Relaxed crystal structures

Mg3B2N4 (Immm), relaxed in r2SCAN:
{"group": "Immm", "cell": {"a": 4.104, "b": 4.991, "c": 8.882}, "sites": [["Mg", "2a", 0, 0, 0], ["Mg", "4j", 0.5, 0, 0.1964], ["B", "4i", 0, 0, 0.3933], ["N", "4h", 0, 0.2321, 0.5], ["N", "4i", 0, 0, 0.2341]]}

Mg3B2N4 (I-4), relaxed in r2SCAN:
{"group": "I-4", "cell": {"a": 7.748, "c": 7.649}, "sites": [["Mg", "2a", 0, 0, 0], ["Mg", "2d", 0, 0.5, 0.75], ["Mg", "8g", 0.8788, 0.7545, 0.3756], ["B", "8g", 0.1691, 0.9053, 0.2843], ["N", "8g", 0.0696, 0.8051, 0.1831], ["N", "8g", 0.2649, 0.0071, 0.386]]}

Mg3B2N4 (R-3m), relaxed in r2SCAN:
{"group": "R-3m", "cell": {"a": 7.282, "c": 15.422}, "sites": [["Mg", "18h", 0.1713, 0.8287, 0.0527], ["B", "3b", 0, 0, 0.5], ["B", "9d", 0.5, 0, 0.5], ["N", "6c", 0, 0, 0.414], ["N", "18h", 0.8474, 0.1526, 0.0807]]}

Mg3B2N4 (P42/n), relaxed in r2SCAN:
{"group": "P4_2/n", "origin": 1, "cell": {"a": 6.648, "c": 5.661}, "sites": [["Mg", "2a", 0, 0, 0], ["Mg", "4e", 0, 0.5, 0.4292], ["B", "4c", 0.25, 0.25, 0.25], ["N", "8g", 0.0625, 0.2777, 0.173]]}

Mg3B2N4 (Pmm2), relaxed in r2SCAN:
{"group": "Pmm2", "cell": {"a": 2.743, "b": 3.205, "c": 9.65}, "sites": [["Mg", "1d", 0.5, 0.5, 0.079], ["Mg", "1a", 0, 0, 0.8773], ["Mg", "1d", 0.5, 0.5, 0.469], ["B", "1a", 0, 0, 0.2521], ["B", "1d", 0.5, 0.5, 0.711], ["N", "1a", 0, 0, 0.1047], ["N", "1d", 0.5, 0.5, 0.8588], ["N", "1c", 0.5, 0, 0.3321], ["N", "1b", 0, 0.5, 0.6311]]}

Mg3B2N4 (P-6), relaxed in r2SCAN:
{"group": "P-6", "cell": {"a": 9.954, "c": 3.469}, "sites": [["Mg", "3k", 0.3493, 0.424, 0.5], ["Mg", "3j", 0.6298, 0.585, 0], ["Mg", "3j", 0.2176, 0.1733, 0], ["B", "3j", 0.505, 0.7376, 0], ["B", "3k", 0.4996, 0.2716, 0.5], ["N", "3j", 0.4051, 0.5667, 0], ["N", "3k", 0.6036, 0.4415, 0.5], ["N", "3j", 0.6709, 0.8126, 0], ["N", "3k", 0.3332, 0.2093, 0.5]]}

Mg3B2N4 (P42/nnm), relaxed in r2SCAN:
{"group": "P4_2/nnm", "origin": 1, "cell": {"a": 5.444, "c": 8.969}, "sites": [["Mg", "2a", 0, 0, 0], ["Mg", "4c", 0, 0.5, 0], ["B", "4e", 0.25, 0.25, 0.25], ["N", "8m", 0.2301, 0.2301, 0.1022]]}

Mg3B2N4 (P21/m), relaxed in r2SCAN:
{"group": "P2_1/m", "cell": {"a": 11.74, "b": 6.895, "c": 6.193, "beta": 116.87}, "sites": [["Mg", "4f", 0.0582, -0.0002, 0.2552], ["Mg", "4f", 0.3165, -0.0001, 0.1671], ["Mg", "2e", 0.3018, 0.25, 0.6632], ["Mg", "2e", 0.6942, 0.25, 0.335], ["B", "2e", 0.1277, 0.25, 0.007], ["B", "2e", -0.0067, 0.25, 0.4934], ["B", "2e", 0.5051, 0.25, 0.5085], ["B", "2b", 0.5, 0, 0], ["N", "4f", 0.1256, 0.0566, 0.0092], ["N", "4f", 0.3721, 0.0001, 0.885], ["N", "2e", 0.0981, 0.25, 0.4611], ["N", "2e", 0.8906, 0.25, 0.5341], ["N", "2e", 0.3776, 0.25, 0.4014], ["N", "2e", 0.6333, 0.25, 0.6154]]}

Mg3B2N4 (Pnna), relaxed in r2SCAN:
{"group": "Pnna", "cell": {"a": 10.165, "b": 9.213, "c": 5.529}, "sites": [["Mg", "4d", 0.8762, 0.25, 0.25], ["Mg", "4d", 0.1587, 0.25, 0.25], ["Mg", "4d", 0.5922, 0.25, 0.25], ["B", "4a", 0, 0, 0], ["B", "4c", 0.25, 0, 0.5374], ["N", "8e", 0.0152, 0.1416, 0.0427], ["N", "8e", 0.2361, 0.1438, 0.5418]]}

Mg3B2N4 (P21/c), relaxed in r2SCAN:
{"group": "P2_1/c", "cell": {"a": 3.53, "b": 22.141, "c": 9.895, "beta": 108.46}, "sites": [["Mg", "4e", 0.0692, 0.0626, -0.0001], ["Mg", "4e", 0.077, 0.1421, 0.4231], ["Mg", "4e", 0.2216, 0.694, 0.8489], ["Mg", "4e", 0.2404, 0.5485, 0.9703], ["Mg", "4e", 0.3137, 0.2006, 0.2055], ["Mg", "4e", 0.3653, 0.035, 0.7818], ["B", "4e", 0.0765, 0.0547, 0.252], ["B", "4e", 0.2877, 0.644, 0.4358], ["B", "4e", 0.3532, 0.1425, 0.7966], ["B", "4e", 0.4447, 0.7418, 0.5705], ["N", "4e", 0.019, 0.6174, 0.3069], ["N", "4e", 0.0898, 0.004, 0.1595], ["N", "4e", 0.1415, 0.0457, 0.404], ["N", "4e", 0.1465, 0.1121, 0.6644], ["N", "4e", 0.319, 0.7099, 0.4319], ["N", "4e", 0.4111, 0.2082, 0.7925], ["N", "4e", 0.4246, 0.6929, 0.0724], ["N", "4e", 0.4895, 0.6087, 0.5652]]}

Ca3B2N4 (Pm-3m), no spin, relaxed in r2SCAN:
{"group": "Pm-3m", "cell": {"a": 7.247}, "sites": [["Ca", "1a", 0, 0, 0], ["Ca", "8g", 0.2639, 0.2639, 0.2639], ["B", "3d", 0.5, 0, 0], ["B", "3c", 0, 0.5, 0.5], ["N", "6e", 0.317, 0, 0], ["N", "6f", 0.1837, 0.5, 0.5]]}
